Relaxed structures: amorphous SiO2/HfO2 with an oxide layer of 50% Al and 50% Pr

Each slab has the added oxide between SiO2 below and HfO2 above. Learned potentials melted, quenched and relaxed it. DFT then relaxed only its middle, for up to 12 steps.

A slab (Al4Hf24O108Pr4Si24), relaxed in r2SCAN:
164
Lattice="10.5 0 0 0 10.5 0 0 0 29" pbc="T T F"
O 8.038 7.598 5.265
O 9.515 9.741 5.288
O 1.297 8.131 5.351
O 1.598 0.231 5.515
O 1.614 5.299 5.468
O 8.597 4.931 5.651
O 6.602 9.758 5.744
O 2.584 2.646 5.764
Si 0.568 9.525 5.848
Si 8.099 9.102 5.895
O 4.185 0.449 6.226
Si 8.619 6.443 6.229
Si 1.216 6.733 6.191
Si 2.69 1.112 6.348
O 0.085 3.268 6.263
Si 1.607 3.85 6.272
O 10.165 6.702 6.631
Si 9.147 3.828 6.726
O 7.977 2.748 6.892
Si 5.559 10.349 6.884
O 2.138 6.81 7.526
O 8.351 9.051 7.507
O 0.426 9.484 7.474
O 6.371 1.012 7.631
O 7.773 6.522 7.602
O 2.039 4.202 7.791
O 2.243 1.185 7.917
O 9.152 0.88 8.092
Si 7.746 1.691 8.088
O 5.19 9.317 8.116
O 9.245 4.48 8.235
Si 9.56 9.828 8.262
Si 2.451 5.575 8.539
Si 8.066 5.465 8.782
O 4.051 5.562 8.784
O 6.657 4.666 8.861
Si 2.52 0.645 9.399
O 2.74 9.509 9.357
Si 4.383 9.743 9.474
O 7.537 2.215 9.593
O 4.135 0.876 9.722
Si 5.338 5.175 9.73
O 9.631 9.329 9.778
O 1.613 5.611 9.878
O 8.66 6.118 10.157
O 5.682 6.585 10.444
O 1.414 1.195 10.452
O 5.049 9.059 10.749
O 5.117 4.114 10.967
Si 7.932 1.771 11.086
O 7.848 0.146 11.244
O 3.166 7.319 11.165
O 9.52 2.152 11.32
Si 1.871 6.366 11.28
Si 9.067 9.585 11.275
O 0.435 7.155 11.44
Si 4.766 7.578 11.356
Si 9.375 6.752 11.455
Si 0.346 1.266 11.677
O 8.618 8.146 11.888
O 6.946 2.518 12.105
O 10.309 10.271 12.081
Si 5.804 3.67 12.39
O 2.072 5.29 12.42
O 9.259 5.649 12.688
O 5.212 7.488 12.867
O 0.996 1.891 13.018
O 6.735 4.924 12.963
O 4.822 3.291 13.582
Si 8.073 5.248 13.742
Pr 0.899 4.551 14.061
O 6.541 10.404 14.137
O 8.714 3.984 14.598
Pr 6.196 8.167 14.647
Al 0.959 1.319 14.654
O 7.881 6.467 14.799
O 9.712 1.229 15.277
Si 5.886 0.569 15.391
O 4.268 0.945 15.357
O 2.649 5.247 15.415
O 3.785 8.141 15.382
O 1.327 10.221 15.391
O 1.681 2.621 15.505
O 0.101 6.19 15.461
Pr 3.953 3.396 15.69
O 9.114 8.819 15.753
Al 9.2 7.103 15.858
O 6.665 1.873 16.099
Hf 8.636 2.737 16.084
Al 3.542 6.56 16.113
Al 10.123 10.137 16.118
Hf 3.271 9.88 16.239
O 5.115 5.727 16.403
O 5.705 9.849 16.509
O 10.035 3.311 17.406
O 8.999 6.569 17.512
Pr 0.767 5.565 17.644
O 2.686 6.832 17.634
O 10.28 0.331 17.73
O 2.476 0.609 17.731
O 7.574 3.699 17.739
O 2.196 3.659 17.988
O 3.863 9.021 17.993
Hf 6.131 5.374 18.123
O 7.593 0.265 18.158
Hf 1.025 1.977 18.202
O 4.95 3.433 18.192
O 6.627 7.36 18.174
Hf 6.395 1.955 18.327
Hf 6.009 9.255 18.56
O 5.09 0.709 19.028
O 9.88 8.668 19.325
O 4.641 5.667 19.386
Hf 8.601 7.149 19.399
Hf 8.88 3.733 19.546
Hf 3.387 3.969 19.533
Hf 3.388 7.387 19.488
Hf 3.299 10.464 19.538
Hf 9.097 10.453 19.482
O 9.899 5.41 19.614
O 10.046 1.968 19.672
O 2.338 1.937 19.927
O 7.359 5.328 19.881
O 7.35 2.231 19.995
O 2.193 5.53 19.975
O 2.086 8.905 20.007
O 7.49 9.005 20
O 4.771 8.829 20.11
O 3.326 0.2 21.628
O 8.576 0.2 21.632
O 3.323 3.7 21.63
O 8.575 3.7 21.634
O 3.326 7.2 21.627
O 8.578 7.199 21.633
O 0.797 0.2 21.821
O 6.048 0.2 21.825
O 0.796 3.701 21.825
O 6.046 3.698 21.824
O 0.797 7.201 21.824
O 6.05 7.199 21.824
Hf 1.912 1.951 22.111
Hf 7.163 1.95 22.117
Hf 7.162 5.448 22.115
Hf 1.911 5.452 22.111
Hf 7.164 8.95 22.114
Hf 1.913 8.95 22.109
Hf 4.576 0.198 23.214
Hf 9.829 0.199 23.215
Hf 4.575 3.698 23.215
Hf 9.826 3.699 23.218
Hf 4.576 7.199 23.211
Hf 9.827 7.2 23.217
O 0.474 1.948 23.638
O 5.723 1.949 23.641
O 3.28 1.952 23.586
O 8.532 1.952 23.592
O 5.721 5.448 23.637
O 0.473 5.45 23.639
O 3.279 5.454 23.585
O 8.53 5.451 23.591
O 5.723 8.948 23.637
O 0.474 8.95 23.637
O 3.281 8.953 23.584
O 8.532 8.952 23.59

A slab (Al4Hf24O108Pr4Si24), relaxed in r2SCAN:
164
Lattice="10.5 0 0 0 10.5 0 0 0 29" pbc="T T F"
O 6.117 7.909 5.216
O 3.55 8.438 5.154
O 0.806 8.001 5.349
O 8.722 7.001 5.387
O 2.307 5.9 5.596
O 5.354 0.035 5.813
Si 2.321 7.546 5.776
Si 4.986 8.916 5.841
O 6.654 5.325 5.856
Si 7.18 6.887 5.946
O 6.625 2.439 6.218
Si 10.06 7.42 6.253
Si 6.469 0.862 6.738
O 7.717 10.283 6.682
O 0.992 3.598 6.789
Si 6.401 3.985 6.799
Si 1.484 5.181 6.844
O 0.138 6.085 7.014
O 9.618 8.591 7.305
O 4.889 4.062 7.369
O 7.299 7.582 7.432
O 2.421 7.739 7.391
O 4.834 8.659 7.447
Si 8.091 9.01 7.669
O 7.447 4.266 7.998
Si 1.266 2.675 8.124
O 2.571 5.163 8.07
O 0.709 1.144 8.237
Si 3.432 8.661 8.241
O 2.777 10.134 8.234
O 2.889 2.609 8.315
O 6.251 1.048 8.363
Si 3.678 4.028 8.435
Si 1.58 0.156 9.214
O 7.9 9.575 9.151
O 0.689 3.622 9.28
Si 6.83 0.189 9.64
Si 7.613 4.322 9.632
O 3.747 8.259 9.781
O 3.954 4.302 9.985
O 7.922 5.873 9.992
O 0.971 9.379 9.968
O 8.86 3.444 10.205
O 1.932 1.181 10.439
O 5.7 9.86 10.399
O 6.356 3.736 10.498
Si 10.368 3.92 10.605
O 7.531 1.147 10.714
O 9.684 7.819 10.699
Si 4.533 8.957 11.022
Si 4.85 3.572 11.089
O 10.279 5.425 11.088
Si 8.995 6.42 11.107
Si 0.634 8.369 11.221
O 4.533 1.997 11.415
O 10.074 1.041 11.531
O 1.815 7.37 11.607
Si 1.078 1.651 11.745
O 0.711 3.227 11.811
O 3.691 10.009 11.946
Si 8.505 1.158 12.002
O 5.081 7.826 12.041
Si 3.761 1.024 12.512
O 4.609 4.302 12.498
O 8.29 6.485 12.53
O 0.293 9.12 12.648
O 8.286 10.151 12.731
O 2.226 1.444 12.89
O 8.143 2.373 13
Pr 3.373 6.424 12.96
Pr 6.949 7.916 13.542
Si 9.697 9.811 13.582
O 4.675 1.193 13.865
Pr 6.208 3.212 13.909
O 10.235 0.679 14.176
O 5.958 5.777 14.29
O 9.055 8.809 14.74
O 3.296 7.315 14.956
O 5.474 9.131 15.149
Al 5.461 0.38 15.287
O 6.92 1.361 15.301
Pr 9.135 1.819 15.717
Si 6.429 5.672 15.827
O 8.029 5.928 15.788
Al 4.354 8.063 16.065
O 6.087 4.133 16.325
O 10.251 3.968 16.429
Al 9.707 8.714 16.373
Al 9.584 5.608 16.457
O 0.006 7.124 16.499
O 5.614 6.836 16.637
O 10.214 10.377 16.686
O 4.736 0.599 16.852
O 3.941 8.319 17.855
O 9.094 8.521 18.066
O 9.589 2.015 18.203
O 1.596 1.967 18.335
O 6.985 1.973 18.271
O 9.503 5.5 18.262
Hf 0.309 3.712 18.447
Hf 5.879 3.768 18.383
O 1.502 5.49 18.415
O 6.924 5.548 18.448
O 1.3 8.96 18.428
Hf 0.327 0.316 18.524
Hf 5.576 0.441 18.561
O 6.458 9.031 18.555
Hf 5.513 7.131 18.725
Hf 0.232 7.202 18.669
O 4.422 5.157 18.767
O 4.541 2.414 19.076
Hf 2.902 8.872 19.703
O 4.032 0.039 19.783
Hf 8.082 8.939 19.821
O 9.358 0.115 19.88
Hf 2.859 1.827 19.909
Hf 8.275 1.952 19.856
Hf 8.273 5.481 19.929
Hf 2.846 5.559 19.895
O 9.5 3.726 20.043
O 9.392 7.226 20.196
O 4.094 7.271 20.176
O 1.598 0.199 20.32
O 1.899 3.696 20.285
O 6.903 3.704 20.272
O 1.591 7.213 20.317
O 6.907 0.315 20.351
O 6.862 7.199 20.356
O 2.796 1.968 22.001
O 8.045 1.965 21.999
O 2.797 5.457 21.999
O 8.046 5.462 21.999
O 2.799 8.957 21.995
O 8.052 8.959 21.999
O 0.266 1.96 22.19
O 5.517 1.962 22.193
O 0.267 5.459 22.19
O 5.518 5.46 22.196
O 0.272 8.96 22.198
O 5.522 8.958 22.188
Hf 1.383 0.212 22.48
Hf 6.635 0.212 22.476
Hf 1.387 3.711 22.482
Hf 6.635 3.711 22.482
Hf 1.386 7.209 22.477
Hf 6.638 7.209 22.481
Hf 4.048 1.96 23.586
Hf 9.297 1.96 23.584
Hf 4.049 5.458 23.587
Hf 9.3 5.46 23.585
Hf 4.051 8.958 23.579
Hf 9.299 8.959 23.586
O 2.755 7.211 23.95
O 2.752 0.213 23.951
O 5.193 0.207 24
O 7.999 0.214 23.952
O 10.442 0.212 24.009
O 2.753 3.717 23.96
O 5.197 3.707 24.011
O 8.004 3.717 23.957
O 10.447 3.708 24.007
O 5.198 7.212 24.008
O 8.006 7.212 23.956
O 10.448 7.208 24.007

A slab (Al4Hf24O108Pr4Si24), relaxed in r2SCAN:
164
Lattice="10.5 0 0 0 10.5 0 0 0 29" pbc="T T F"
O 10.174 3.996 5.277
O 0.719 6.55 5.345
O 10.313 9.225 5.438
O 7.575 3.194 5.579
O 9.475 1.37 5.668
O 2.319 4.42 5.655
O 6.128 1.006 5.755
O 4.923 3.544 5.93
Si 0.816 5 5.909
Si 9.132 2.937 5.986
Si 0.765 8.012 6.048
O 2.261 8.677 6.109
O 4.152 6.164 6.198
Si 10.264 0.127 6.322
Si 6.217 2.586 6.256
O 5.412 8.695 6.332
Si 3.755 4.588 6.428
O 3.888 0.28 6.508
O 1.303 0.606 6.538
Si 5.433 10.312 6.649
Si 2.505 10.096 6.911
Si 4.936 7.294 7.074
O 0.504 5.069 7.507
O 6.242 6.45 7.521
O 9.269 3.171 7.59
O 0.287 7.834 7.593
O 9.679 10.195 7.785
O 6.409 2.52 7.881
O 8.171 8.088 7.943
O 3.454 4.271 7.992
O 6.099 10.469 8.132
Si 9.619 8.668 8.343
Si 9.75 4.507 8.375
O 4.032 7.667 8.378
O 8.523 5.543 8.501
Si 7.463 6.754 8.514
O 2.544 9.824 8.503
Si 6.594 1.3 8.943
O 8.125 0.984 9.368
Si 3.227 8.683 9.364
Si 3.247 4.203 9.595
O 10.273 4.098 9.838
O 2.208 2.998 9.936
O 6.724 7.049 9.905
O 9.823 8.449 9.937
O 2.572 5.563 10.104
O 2.01 7.985 10.168
O 10.469 1.538 10.405
O 5.869 1.599 10.356
O 4.646 4.219 10.446
O 4.168 9.325 10.513
Si 0.71 2.995 10.616
Si 8.969 1.075 10.74
Si 2.321 6.736 11.134
Si 6.76 7.147 11.498
Si 9.356 8.623 11.468
O 8.947 10.173 11.599
O 8.117 2.027 11.74
Si 6.482 1.854 11.867
O 8.288 7.481 11.87
Si 5.158 4.523 11.968
Si 4.351 8.757 12.023
O 6.225 5.762 12.11
O 1.143 6.278 12.099
O 3.557 7.282 12.094
O 5.91 8.344 12.138
O 0.743 3.248 12.175
O 6.021 3.273 12.451
O 10.379 8.425 12.731
O 6.018 0.753 12.899
O 3.981 4.732 13.045
O 3.876 9.64 13.248
Si 0.479 6.992 13.4
Al 4.58 0.629 13.914
O 9.895 5.916 13.902
O 3.54 1.965 14.089
Pr 0.207 3.667 14.25
O 1.538 7.566 14.436
Al 3.664 3.607 14.462
O 7.646 8.817 14.723
Pr 3.489 6.506 14.794
Pr 9.703 9.642 14.884
O 2.186 4.456 14.958
O 8.574 3.982 15.362
Pr 8.045 6.307 15.415
O 5.283 0.253 15.503
Al 6.206 9.258 15.545
O 4.839 4.384 15.571
O 9.543 1.337 15.687
O 5.229 7.806 15.692
O 9.798 7.701 15.938
Al 8.258 2.501 16.176
O 6.736 2.19 17.05
O 6.458 9.441 17.346
O 6.362 6.086 17.415
O 3.761 6.16 17.432
O 1.038 9.675 17.395
O 1.079 2.693 17.508
Hf 5.139 0.789 17.602
O 4.034 2.539 17.551
Hf 5.003 4.444 17.551
O 8.993 5.928 17.602
O 1.005 6.053 17.605
O 3.913 9.562 17.623
O 9.086 9.715 17.555
O 9.096 2.709 17.754
Hf 5.113 7.801 17.834
Hf 10.378 7.864 17.822
Hf 10.388 0.887 17.864
Hf 10.438 4.371 18.096
Hf 2.556 2.591 19.023
O 6.536 4.178 19.012
Hf 7.73 9.547 19.035
Hf 2.471 9.639 19.024
Hf 7.618 2.492 19.12
Hf 7.644 6.004 19.073
Hf 2.463 6.12 19.071
O 6.506 0.769 19.181
O 1.338 0.879 19.278
O 6.578 7.811 19.28
O 1.383 7.906 19.261
O 3.843 4.393 19.386
O 9.091 0.845 19.513
O 3.846 0.858 19.464
O 1.345 4.333 19.473
O 3.868 7.766 19.512
O 9.094 7.83 19.458
O 9.061 4.368 19.607
O 2.699 2.594 21.174
O 7.949 2.596 21.179
O 2.69 6.079 21.177
O 7.94 6.08 21.179
O 2.697 9.583 21.176
O 7.949 9.583 21.177
O 5.224 2.589 21.372
O 10.473 2.585 21.369
O 5.216 6.088 21.378
O 10.467 6.082 21.373
O 5.219 9.584 21.373
O 10.473 9.58 21.366
Hf 4.109 0.838 21.661
Hf 9.36 0.832 21.659
Hf 4.103 4.336 21.664
Hf 9.35 4.332 21.665
Hf 4.103 7.835 21.665
Hf 9.355 7.831 21.662
Hf 1.44 2.585 22.757
Hf 6.691 2.588 22.762
Hf 1.435 6.08 22.761
Hf 6.687 6.085 22.765
Hf 1.439 9.58 22.757
Hf 6.689 9.585 22.759
O 2.731 0.837 23.125
O 7.982 0.837 23.126
O 2.727 4.334 23.135
O 7.977 4.336 23.14
O 2.727 7.833 23.132
O 7.979 7.833 23.13
O 0.292 0.83 23.184
O 5.543 0.836 23.187
O 0.285 4.332 23.191
O 5.536 4.336 23.193
O 0.288 7.833 23.189
O 5.538 7.84 23.194

A slab (Al4Hf24O108Pr4Si24), relaxed in r2SCAN:
164
Lattice="10.5 0 0 0 10.5 0 0 0 29" pbc="T T F"
O 3.506 0.895 5.201
O 6.03 0.002 5.328
O 8.492 1.073 5.429
O 0.724 1.404 5.351
O 3.828 8.836 5.64
Si 4.524 10.298 5.864
Si 2.151 1.126 6.084
Si 9.848 1.529 6.208
O 1.508 7.546 6.201
Si 7.138 0.727 6.274
O 4.62 3.964 6.313
O 7.426 4.479 6.257
O 1.972 4.996 6.41
O 9.909 5.659 6.491
O 9.697 3.078 6.615
Si 2.565 8.672 6.684
O 6.497 2.115 6.844
O 1.912 10.171 6.806
Si 6.124 3.7 6.916
Si 0.924 6.165 6.875
O 2.488 2.455 6.98
Si 3.104 3.962 6.98
Si 8.919 4.444 6.963
O 4.598 0.019 7.502
O 9.974 0.565 7.521
O 7.571 10.186 7.457
O 3.237 8.404 8.159
Si 8.942 10.105 8.339
O 3.309 4.565 8.445
O 0.801 6.593 8.444
O 6.092 4.233 8.459
O 8.658 4.427 8.582
O 9.435 8.549 8.574
Si 4.135 9.627 8.787
O 5.573 9.079 9.33
Si 0.08 7.741 9.389
Si 7.347 4.041 9.471
O 9.214 0.204 9.84
O 7.274 2.564 10.114
Si 3.074 4.428 10.059
O 0.832 9.063 10.064
O 3.368 10.26 10.052
O 2.601 2.911 10.409
O 7.143 5.141 10.644
O 10.125 6.809 10.621
O 1.989 5.458 10.752
Si 5.929 8.592 10.822
Si 10.491 10.281 10.777
O 4.437 4.769 10.867
O 5.304 7.098 10.924
O 0.882 1.071 11.203
O 7.49 8.605 11.208
Si 5.776 5.583 11.349
Si 0.555 5.843 11.545
Si 2.122 2.016 11.667
Si 7.078 2.127 11.71
Si 3.545 9.995 11.683
O 10.237 4.483 11.831
O 7.465 0.569 11.88
O 5.098 9.526 11.86
O 9.783 9.691 12.143
O 3.262 1.005 12.268
O 5.659 2.441 12.321
Si 8.128 9.679 12.284
O 8.28 2.893 12.437
O 2.649 8.916 12.431
O 1.949 3.037 12.936
O 5.797 5.664 12.923
O 1.026 6.621 12.857
Pr 3.444 6.671 12.938
Si 9.197 4.031 13.02
O 8.528 5.247 13.779
O 7.885 9.229 13.787
O 10.105 3.207 14.168
Pr 4.505 2.263 14.302
Si 1.212 3.278 14.402
Pr 0.615 8.536 14.431
O 5.354 7.856 14.536
O 3.959 4.976 14.617
Al 6.504 9.204 14.828
O 5.204 10.441 14.777
O 6.336 3.685 15.003
Hf 6.021 5.67 14.988
O 2.722 7.444 15.017
O 1.389 4.726 15.075
O 2.226 10.156 15.051
O 1.836 2.193 15.384
Hf 3.83 9.113 15.505
O 10.062 10.204 15.835
Pr 9.555 5.196 15.909
O 7.609 6.495 16.037
Hf 2.844 5.674 16.203
O 0.437 7.017 16.299
O 7.649 1.559 16.491
Al 6.512 2.854 16.54
O 7.13 9.119 16.501
Hf 1.182 0.667 16.629
O 4.816 6.246 16.614
O 4.859 2.278 16.759
Hf 8.553 0.033 17.226
Al 7.659 7.637 17.363
O 4.177 9.121 17.425
O 1.658 9.425 17.52
O 6.789 4.179 17.604
O 9.763 3.975 17.749
O 2.922 4.101 17.748
O 10.167 1.186 18.024
O 2.66 6.795 17.993
O 9.118 8.348 18.045
O 2.468 1.302 18.14
Al 3.841 2.47 18.183
Hf 0.573 7.793 18.27
Hf 4.669 7.356 18.398
O 6.671 6.866 18.646
O 7.714 0.293 19.059
Hf 2.928 9.964 19.134
O 4.581 0.762 19.242
Hf 9.833 2.802 19.163
Hf 6.275 4.819 19.321
O 0.654 6.143 19.338
Hf 2.323 5.145 19.404
O 4.438 5.702 19.537
O 4.965 3.174 19.611
Hf 6.297 1.255 19.876
O 7.838 3.176 19.885
O 1.107 3.457 19.882
O 4.344 8.65 19.907
O 1.291 8.882 19.877
O 2.779 4.862 21.503
O 6.283 4.861 21.498
O 9.794 4.861 21.502
O 2.788 10.111 21.51
O 6.291 10.112 21.512
O 9.792 10.113 21.506
O 2.79 2.335 21.703
O 6.295 2.336 21.7
O 9.793 2.335 21.705
O 2.786 7.586 21.704
O 6.288 7.585 21.695
O 9.787 7.587 21.698
Hf 8.044 3.45 21.987
Hf 1.041 3.453 21.991
Hf 4.54 3.451 21.984
Hf 1.037 8.703 21.991
Hf 4.538 8.703 21.994
Hf 8.039 8.703 21.99
Hf 2.792 0.866 23.094
Hf 6.293 0.868 23.094
Hf 9.793 0.864 23.094
Hf 2.784 6.113 23.088
Hf 6.286 6.116 23.083
Hf 9.787 6.117 23.088
O 1.043 2.015 23.521
O 4.544 2.015 23.514
O 8.042 2.016 23.521
O 1.037 4.823 23.465
O 4.534 4.822 23.453
O 8.037 4.825 23.454
O 1.033 7.266 23.517
O 4.539 7.263 23.516
O 8.034 7.265 23.515
O 1.039 10.072 23.466
O 4.541 10.073 23.467
O 8.046 10.072 23.464

A slab (Al4Hf24O108Pr4Si24), relaxed in r2SCAN:
164
Lattice="10.5 0 0 0 10.5 0 0 0 29" pbc="T T F"
O 3.889 1.062 5.442
O 4.682 3.587 5.358
O 5.248 6.187 5.435
O 7.399 4.626 5.47
O 4.439 8.883 5.532
O 2.062 2.992 5.795
O 0.279 1.008 5.874
Si 5.783 4.693 5.853
O 9.86 3.636 6.046
Si 3.622 2.554 6.081
O 8.658 9.953 6.131
O 9.553 6.292 6.204
Si 5.192 7.603 6.23
Si 4.602 10.347 6.239
O 6.201 0.14 6.407
Si 0.587 2.57 6.367
Si 8.778 4.847 6.37
O 6.732 8.081 6.507
O 0.325 8.695 6.641
Si 10.162 10.208 6.672
Si 7.301 9.563 6.909
Si 10.303 7.266 7.295
O 5.727 4.439 7.446
O 4.367 7.405 7.6
O 3.867 2.398 7.7
O 4.069 10.345 7.784
O 8.222 4.952 7.917
O 1.017 6.368 7.911
O 0.714 2.523 7.982
O 10.142 0.188 8.226
O 9.318 7.638 8.54
O 7.586 9.566 8.512
Si 6.739 4.906 8.603
Si 4.22 1.172 8.726
Si 10.347 1.604 8.993
O 5.863 1.339 9.063
Si 4.479 6.776 9.074
O 8.698 1.979 9.295
O 3.22 5.8 9.267
O 5.927 6.056 9.315
Si 1.62 6.062 9.393
Si 8.494 8.649 9.496
O 6.757 3.701 9.742
Si 7.125 2.097 9.775
O 3.408 1.343 10.094
O 0.889 4.774 10.051
O 0.648 1.463 10.326
O 7.414 7.825 10.327
O 4.687 7.859 10.298
O 1.456 7.314 10.422
O 9.382 9.476 10.559
O 8.803 5.048 10.869
Si 6.068 8.086 11.177
Si 10.289 4.766 11.267
O 6.962 1.689 11.385
Si 3.395 2.063 11.583
O 6.056 9.655 11.607
O 3.823 3.574 11.719
Si 0.448 1.786 11.891
O 10.316 3.281 12.006
Si 1.278 7.322 12.054
Si 9.688 9.549 12.173
Si 6.1 0.608 12.287
Pr 7.032 4.677 12.317
O 0.34 5.955 12.317
O 4.453 1.055 12.409
O 1.994 1.759 12.394
O 6.305 7.026 12.403
O 9.977 0.638 12.489
O 0.547 8.702 12.478
O 2.552 7.218 12.996
O 8.524 8.87 13.011
Pr 3.335 5.102 13.586
Al 7.717 7.452 13.632
O 8.57 5.888 13.688
O 6.317 0.702 13.867
O 5.596 4.235 14.048
O 1.311 4.355 14.108
Al 4.559 0.78 14.294
Al 10.259 5.271 14.392
O 1.218 0.309 14.923
O 6.724 7.892 14.94
O 4.078 9.75 14.895
O 3.99 2.15 15.142
O 9.57 3.706 15.115
Pr 1.762 8.757 15.443
Pr 1.417 2.399 15.493
O 0.165 6.439 15.646
Hf 5.234 3.687 15.933
O 3.604 4.735 15.913
Hf 5.256 8.493 15.981
O 3.675 7.326 16.131
O 7.207 4.479 16.272
Si 8.613 3.707 16.393
O 8.484 2.274 17.137
Al 0.199 6.069 17.414
O 5.49 2.117 17.473
O 5.997 7.394 17.539
O 2.473 9.853 17.51
O 5.5 9.985 17.54
O 2.371 2.196 17.571
O 9.308 4.634 17.593
O 8.588 9.949 17.606
O 1.597 4.808 17.667
Hf 3.354 5.906 17.686
O 5.285 4.83 17.797
O 1.487 7.288 17.888
Hf 7.218 0.798 18.002
Hf 3.768 0.861 18.047
Hf 7.393 6.053 18.108
O 9.235 7.056 18.062
O 3.816 7.463 19.073
Hf 2.107 8.74 19.129
Hf 8.904 8.763 19.147
O 0.197 2.167 19.231
Hf 1.85 3.392 19.206
Hf 5.533 8.548 19.246
Hf 9.153 3.289 19.308
Hf 5.437 3.404 19.267
O 7.258 2.205 19.443
O 3.847 2.16 19.574
O 3.569 4.722 19.599
O 7.252 4.74 19.615
O 7.243 7.446 19.609
O 0.243 9.462 19.62
O 3.818 9.991 19.678
O 7.137 10.021 19.676
O 0.165 4.676 19.783
O 1.966 3.541 21.347
O 5.465 3.54 21.346
O 8.96 3.542 21.349
O 1.976 8.791 21.343
O 5.477 8.79 21.348
O 8.971 8.793 21.344
O 1.968 0.82 21.537
O 5.47 0.819 21.544
O 8.969 0.823 21.54
O 1.97 6.069 21.541
O 5.472 6.07 21.543
O 8.971 6.07 21.542
Hf 0.219 4.956 21.829
Hf 3.72 4.956 21.828
Hf 7.219 4.955 21.831
Hf 0.219 10.207 21.823
Hf 3.719 10.206 21.827
Hf 7.22 10.206 21.83
Hf 1.966 2.292 22.93
Hf 5.466 2.294 22.932
Hf 8.966 2.292 22.934
Hf 1.973 7.544 22.929
Hf 5.474 7.543 22.933
Hf 8.973 7.543 22.93
O 0.211 3.588 23.303
O 3.715 3.591 23.304
O 7.209 3.588 23.307
O 0.222 8.839 23.296
O 3.724 8.842 23.304
O 7.225 8.839 23.306
O 0.218 1.145 23.354
O 3.714 1.148 23.352
O 7.218 1.145 23.358
O 0.223 6.397 23.357
O 3.721 6.4 23.352
O 7.223 6.396 23.358

A slab (Al4Hf24O108Pr4Si24), relaxed in r2SCAN:
164
Lattice="10.5 0 0 0 10.5 0 0 0 29" pbc="T T F"
O 6.951 3.549 5.231
O 6.337 0.711 5.3
O 4.456 2.57 5.601
O 8.089 6.135 5.556
O 9.718 8.455 5.613
Si 6.037 2.273 5.742
O 7.079 8.586 5.783
O 1.895 8.942 5.765
O 0.237 0.528 5.907
Si 8.378 7.651 6.148
O 2.039 2.406 6.238
Si 7.242 4.876 6.203
Si 0.393 9.435 6.207
Si 6.135 9.835 6.222
O 3.613 6.975 6.292
O 4.548 9.423 6.272
O 5.799 5.492 6.596
Si 3.227 8.515 6.62
O 9.952 2.892 6.729
Si 0.662 1.818 6.814
Si 3.451 2.865 6.857
O 3.433 4.455 7.139
Si 4.321 5.8 7.163
O 6.229 2.314 7.34
O 8.01 4.345 7.547
O 8.595 7.397 7.736
O 6.647 10.227 7.719
O 0.296 9.447 7.82
Si 8.977 3.139 8.011
O 2.76 8.645 8.194
Si 6.831 1.205 8.34
O 3.767 2.085 8.274
O 0.946 1.65 8.424
O 8.358 1.677 8.442
O 4.397 6.359 8.659
Si 1.286 8.733 8.881
O 0.512 7.299 9.058
Si 9.356 7.343 9.145
O 9.858 3.426 9.383
O 5.923 1.288 9.673
Si 4.393 1.848 9.748
Si 0.588 2.419 9.805
O 8.889 5.999 9.909
O 8.745 8.641 9.953
O 6.303 5.588 10.176
Si 4.76 6.14 10.227
O 1.35 9.587 10.218
O 1.734 3.293 10.532
O 3.366 0.915 10.569
O 4.43 3.214 10.576
O 3.402 5.425 10.772
O 10.49 1.286 10.894
Si 7.685 5.854 10.987
Si 3.112 3.917 11.249
O 4.994 7.311 11.302
Si 0.565 10.299 11.423
Si 8.501 8.773 11.568
O 7.936 7.245 11.934
O 3.896 9.391 11.932
O 10.036 9.222 12.033
Si 3.312 0.333 12.089
O 7.821 4.736 12.099
O 7.58 9.836 12.299
O 1.687 0.204 12.539
Si 4.32 8.006 12.607
Pr 8.965 2.76 12.723
O 3.087 3.752 12.823
O 2.976 7.273 13.107
O 4.019 1.168 13.216
O 7.042 2.313 13.69
O 5.385 8.257 13.799
O 9.371 0.747 13.928
O 9.852 4.453 13.947
Al 7.981 10.113 14.027
Al 3.478 2.575 14.057
Pr 7.864 6.037 14.192
Al 2.245 7.341 14.645
O 8.455 8.45 14.668
O 2.001 2.34 14.959
O 0.947 8.518 14.993
Pr 0.759 0.466 15.1
O 6.669 0.024 15.186
O 6.282 4.554 15.264
Al 0.192 4.911 15.394
Hf 6.506 2.269 15.497
O 4.519 2.685 15.502
O 1.727 5.858 15.541
Hf 5.455 8.883 15.732
O 3.564 7.657 15.802
O 9.532 6.173 15.889
O 6.276 6.964 16.036
Hf 9.797 8.13 16.135
O 8.215 3.044 16.26
Si 5.941 5.472 16.54
O 3.99 10.111 16.48
O 0.239 3.562 16.589
O 9.488 10.151 16.565
Pr 2.772 3.093 17.07
O 4.451 5.37 17.315
Si 9.316 3.259 17.375
Hf 2.822 6.68 17.364
O 6.537 9.003 17.64
O 6.692 1.276 17.712
O 1.414 8.325 17.74
O 1.715 1.001 17.756
O 6.82 4.931 17.795
Hf 8.134 10.322 18.035
O 1.941 5.052 18.141
Hf 2.929 9.835 18.081
O 9.431 1.852 18.232
O 9.204 8.074 18.15
O 9.335 4.415 18.546
O 3.891 7.923 18.588
O 4.439 3.033 18.884
Hf 5.681 4.694 19.33
O 4.358 10.379 19.34
Hf 0.439 1.217 19.396
Hf 5.638 1.486 19.381
Hf 0.486 4.845 19.449
Hf 0.16 8.462 19.41
Hf 5.652 8.52 19.388
O 9.554 10.224 19.544
O 1.272 3.05 19.886
O 6.302 6.66 19.895
O 1.568 10.017 19.892
O 6.868 10.176 19.929
O 6.765 3.156 19.987
O 1.075 6.708 19.967
O 0.234 1.395 21.57
O 5.483 1.395 21.576
O 0.234 4.896 21.571
O 5.483 4.895 21.577
O 0.235 8.394 21.572
O 5.484 8.394 21.576
O 2.761 1.39 21.772
O 8.009 1.39 21.772
O 2.761 4.891 21.77
O 8.01 4.891 21.771
O 2.763 8.39 21.768
O 8.012 8.389 21.772
Hf 1.649 3.14 22.055
Hf 6.898 3.141 22.06
Hf 1.649 6.64 22.054
Hf 6.898 6.64 22.06
Hf 1.649 10.14 22.055
Hf 6.899 10.139 22.061
Hf 4.234 1.389 23.161
Hf 9.486 1.39 23.155
Hf 4.233 4.89 23.16
Hf 9.485 4.89 23.157
Hf 4.234 8.389 23.159
Hf 9.486 8.388 23.158
O 0.281 3.141 23.527
O 5.53 3.142 23.534
O 0.282 6.643 23.529
O 5.529 6.643 23.534
O 0.281 10.144 23.528
O 5.53 10.142 23.533
O 3.089 3.141 23.582
O 8.341 3.141 23.582
O 3.088 6.64 23.582
O 8.341 6.639 23.585
O 3.089 10.14 23.583
O 8.341 10.14 23.584
